Relaxed structures from a DFT study of these cases, among others:
- the reaction Ga* + F* + HBr(g) → GaBr* + HF(g) at a top Ga atom (originally bonded to 3 F and 2 O) on fluorinated β-Ga2O3(010), with 11.6 F per nm²
- the reaction GaBr* + 2 F* → Ga vacancy + GaF2Br(g) at a top Ga atom (originally bonded to 3 F and 2 O) on fluorinated β-Ga2O3(010), with 11.6 F per nm²
- the reaction Ga* + 3 F* → Ga vacancy + GaF3(g) at a top Ga atom (originally bonded to 3 F and 2 O) on fluorinated β-Ga2O3(010), with 11.6 F per nm²
- the reaction Ga* + 3 F* + HBr(g) → Ga vacancy + GaF2Br(g) + HF(g) at a top Ga atom (originally bonded to 3 F and 2 O) on fluorinated β-Ga2O3(010), with 11.6 F per nm²
- the vacancy left by removing a top Ga atom (originally bonded to 3 F and 2 O) and 3 F on fluorinated β-Ga2O3(010), with 11.6 F per nm²
- gaseous GaF2Br
- the reaction Ga* + F* + SiBr4(g) → GaBr* + SiFBr3(g) at a top Ga atom (originally bonded to 3 F and 2 O) on fluorinated β-Ga2O3(010), with 11.6 F per nm²
- the reaction Ga* + 3 F* + SiBr4(g) → Ga vacancy + GaF2Br(g) + SiFBr3(g) at a top Ga atom (originally bonded to 3 F and 2 O) on fluorinated β-Ga2O3(010), with 11.6 F per nm²

They can include metastable forms and reference structures, such as a clean host or a free molecule. Learned potentials proposed many of the starting structures, and made any amorphous part.

A slab (1 Br, 31 F, 48 Ga and 56 O atoms), relaxed in r2SCAN+rVV10 with the first 48 atoms held:
136
Lattice="11.595 0 0 -2.9132 11.8541 0 0 0 30" pbc="T T F"
F 0.421 1.846 6.002
F 6.207 1.847 6.006
F 2.45 10.017 6.001
F 8.243 10.016 6
F 1.438 5.93 6.186
F 7.235 5.929 6.186
F 4.337 5.929 6.371
F 10.134 5.93 6.371
Ga 0.072 5.023 7.224
Ga 5.868 5.022 7.224
Ga 2.802 6.839 7.224
Ga 8.6 6.838 7.224
F 1.545 0.019 7.572
F 7.342 0.02 7.572
Ga 1.18 1.976 7.566
Ga 6.975 1.976 7.567
O 1.456 3.825 7.609
F 4.438 3.794 7.647
O 7.253 3.825 7.608
F 10.237 3.793 7.646
O 1.418 8.035 7.608
O 7.216 8.034 7.609
F -1.565 8.067 7.646
F 4.232 8.066 7.645
Ga 1.692 9.885 7.566
Ga 7.489 9.884 7.566
F 1.327 11.842 7.574
F 7.126 11.844 7.573
O 0.003 5.939 8.832
O 2.871 5.923 8.832
O 5.801 5.938 8.832
O 8.669 5.922 8.832
O 2.711 2.022 8.922
O 8.508 2.022 8.923
Ga 2.882 4.02 8.894
Ga 8.68 4.019 8.893
Ga -0.009 7.841 8.893
Ga 5.79 7.84 8.894
O 0.161 9.838 8.921
O 5.959 9.839 8.92
Ga 4.268 1.071 9.055
Ga 10.066 1.071 9.054
O 0.104 1.823 9.086
O 5.9 1.823 9.087
O 2.77 10.037 9.085
O 8.567 10.038 9.085
Ga -1.396 10.79 9.053
Ga 4.402 10.79 9.053
Ga 5.764 4.847 10.321
Ga -0.036 4.851 10.322
Ga 2.908 7.013 10.322
Ga 8.707 7.01 10.323
O 4.156 3.971 10.375
O 9.956 3.967 10.373
O -1.284 7.894 10.373
O 4.514 7.891 10.375
O 7.334 3.843 10.472
O 1.539 3.851 10.468
O 1.338 8.018 10.472
O 7.133 8.01 10.468
O 4.262 0.068 10.597
O 10.064 0.057 10.584
Ga 1.344 1.86 10.557
Ga 7.139 1.85 10.564
Ga 1.533 10.01 10.564
Ga 7.329 10 10.558
O -1.392 11.803 10.583
O 4.41 11.792 10.595
Ga 2.982 4.082 11.891
Ga 8.783 4.068 11.891
O 0.063 5.88 11.859
O 5.863 5.865 11.866
O 2.809 5.996 11.866
O 8.609 5.981 11.86
Ga -0.111 7.793 11.891
Ga 5.689 7.779 11.89
O 2.789 2.087 11.989
O 8.588 2.078 11.985
O 0.085 9.782 11.985
O 5.883 9.774 11.989
Ga 10.16 1.079 12.123
O 5.976 1.938 12.087
O 0.165 1.97 12.069
O 2.696 9.922 12.087
O 8.508 9.89 12.07
Ga -1.487 10.782 12.123
Ga 4.361 1.08 12.151
Ga 4.312 10.781 12.15
O 4.222 4.111 13.367
O 10.021 4.114 13.367
Ga 5.859 4.849 13.397
Ga 0.053 4.876 13.396
Ga 2.814 7.011 13.398
Ga 8.62 6.985 13.396
O -1.348 7.747 13.368
O 4.452 7.749 13.368
Ga 1.434 1.923 13.546
O 1.612 3.929 13.515
O 7.414 3.9 13.535
O 7.061 7.932 13.517
O 1.259 7.96 13.535
Ga 7.239 9.939 13.546
O 1.45 0.016 13.61
Ga 7.243 1.897 13.574
Ga 1.43 9.964 13.575
O 7.222 11.845 13.61
O 4.309 0.016 13.667
O 4.363 11.844 13.666
F 5.674 2.113 14.779
F -0.105 2.164 14.799
F 2.998 9.747 14.779
F 8.778 9.697 14.8
O -0.001 9.763 14.85
O 2.82 2.143 14.858
O 8.673 2.098 14.85
Ga 8.943 3.947 14.885
Ga 3.134 3.984 14.879
F 2.784 5.928 14.884
F 5.889 5.932 14.883
F 8.581 5.909 14.88
F 0.092 5.951 14.88
Ga -0.27 7.913 14.885
Ga 5.541 7.877 14.879
O 5.853 9.718 14.858
Ga 10.089 0.923 15.215
Ga -1.416 10.938 15.214
Ga 4.158 0.949 15.271
Ga 4.515 10.913 15.271
F 11.59 0.005 16.062
F 2.725 0.034 16.286
F 5.948 11.827 16.286
F 3.926 4.082 16.433
F 9.702 4.087 16.449
F -1.027 7.773 16.45
F 4.753 7.778 16.434
Br 5.793 0.003 16.877

A slab (1 Br, 31 F, 48 Ga and 56 O atoms), relaxed in r2SCAN+rVV10 with the first 48 atoms held:
136
Lattice="11.595 0 0 -2.9132 11.8541 0 0 0 30" pbc="T T F"
F 0.421 1.846 6.002
F 6.207 1.847 6.006
F 2.45 10.017 6.001
F 8.243 10.016 6
F 1.438 5.93 6.186
F 7.235 5.929 6.186
F 4.337 5.929 6.371
F 10.134 5.93 6.371
Ga 0.072 5.023 7.224
Ga 5.868 5.022 7.224
Ga 2.802 6.839 7.224
Ga 8.6 6.838 7.224
F 1.545 0.019 7.572
F 7.342 0.02 7.572
Ga 1.18 1.976 7.566
Ga 6.975 1.976 7.567
O 1.456 3.825 7.609
F 4.438 3.794 7.647
O 7.253 3.825 7.608
F 10.237 3.793 7.646
O 1.418 8.035 7.608
O 7.216 8.034 7.609
F -1.565 8.067 7.646
F 4.232 8.066 7.645
Ga 1.692 9.885 7.566
Ga 7.489 9.884 7.566
F 1.327 11.842 7.574
F 7.126 11.844 7.573
O 0.003 5.939 8.832
O 2.871 5.923 8.832
O 5.801 5.938 8.832
O 8.669 5.922 8.832
O 2.711 2.022 8.922
O 8.508 2.022 8.923
Ga 2.882 4.02 8.894
Ga 8.68 4.019 8.893
Ga -0.009 7.841 8.893
Ga 5.79 7.84 8.894
O 0.161 9.838 8.921
O 5.959 9.839 8.92
Ga 4.268 1.071 9.055
Ga 10.066 1.071 9.054
O 0.104 1.823 9.086
O 5.9 1.823 9.087
O 2.77 10.037 9.085
O 8.567 10.038 9.085
Ga -1.396 10.79 9.053
Ga 4.402 10.79 9.053
Ga 5.763 4.849 10.322
Ga -0.033 4.853 10.325
Ga 2.907 7.009 10.325
Ga 8.706 7.011 10.321
O 4.157 3.969 10.374
O 9.957 3.972 10.374
O -1.284 7.892 10.373
O 4.512 7.889 10.374
O 1.538 3.848 10.471
O 7.336 3.849 10.469
O 1.336 8.014 10.471
O 7.133 8.012 10.469
O 4.266 0.066 10.595
O 10.062 0.058 10.585
Ga 1.343 1.854 10.561
Ga 7.138 1.859 10.56
Ga 1.531 10.007 10.561
Ga 7.332 10.001 10.56
O -1.393 11.794 10.594
O 4.407 11.802 10.584
Ga 2.985 4.072 11.892
Ga 8.787 4.08 11.891
O 0.066 5.875 11.867
O 5.861 5.869 11.864
O 2.807 5.986 11.867
O 8.608 5.991 11.864
Ga -0.111 7.789 11.891
Ga 5.683 7.781 11.891
O 2.788 2.079 11.982
O 8.592 2.088 11.979
O 0.086 9.781 11.982
O 5.878 9.773 11.978
Ga 4.363 1.084 12.143
Ga 10.16 1.079 12.126
O 0.173 1.953 12.079
O 5.97 1.964 12.084
O 2.701 9.907 12.079
O 8.5 9.896 12.083
Ga -1.488 10.776 12.142
Ga 4.309 10.781 12.126
O 4.225 4.106 13.367
O 10.025 4.116 13.368
Ga 0.062 4.866 13.403
Ga 5.856 4.859 13.398
Ga 2.813 6.994 13.404
Ga 8.614 7.002 13.397
O 4.444 7.745 13.368
O -1.35 7.755 13.367
O 1.614 3.906 13.534
O 7.418 3.915 13.527
O 7.052 7.945 13.525
O 1.261 7.955 13.535
O 7.271 0.012 13.613
Ga 1.441 1.9 13.563
Ga 7.258 1.913 13.55
Ga 7.212 9.947 13.551
Ga 1.434 9.961 13.564
O 7.199 11.848 13.613
O 4.347 0.012 13.652
O -1.472 11.849 13.651
F -0.106 2.135 14.803
O 2.881 2.086 14.823
O 8.666 2.117 14.843
F 5.709 2.169 14.824
F 2.981 9.726 14.803
O 5.805 9.743 14.844
F 8.76 9.691 14.824
O -0.006 9.775 14.823
Ga 3.138 3.942 14.878
Ga 8.944 3.964 14.883
F 2.787 5.906 14.881
F 5.886 5.94 14.88
F 8.583 5.922 14.88
F 0.088 5.954 14.88
Ga -0.261 7.919 14.877
Ga 5.524 7.897 14.883
Ga 10.035 0.914 15.225
Ga 4.436 10.947 15.225
Ga 4.321 0.947 15.257
Ga -1.446 10.914 15.257
F 5.924 0.02 16.087
F 8.549 11.84 16.087
F 8.693 0.003 16.27
F 9.699 4.096 16.449
F 4.767 7.765 16.449
F 3.886 4.054 16.451
F -1.008 7.806 16.451
Br 2.895 0.003 17.046

A molecule (1 Br, 2 F and 1 Ga atoms), relaxed in r2SCAN+rVV10:
4
pbc="F F F"
Ga -0.033 0.06 -0.064
F 0.313 1.747 -0.027
F -1.038 -0.456 -1.365
Br 0.759 -1.351 1.456

A molecule (2 Br, 4 F and 2 Ga atoms), relaxed in r2SCAN+rVV10:
8
pbc="F F F"
Ga 1.166 0.875 0.029
F 2.523 0.098 -0.692
F -0.317 0.457 -1.092
Br 1.082 2.912 0.906
Ga -1.165 -0.875 -0.029
F -2.521 -0.096 0.692
F 0.317 -0.458 1.091
Br -1.084 -2.913 -0.905
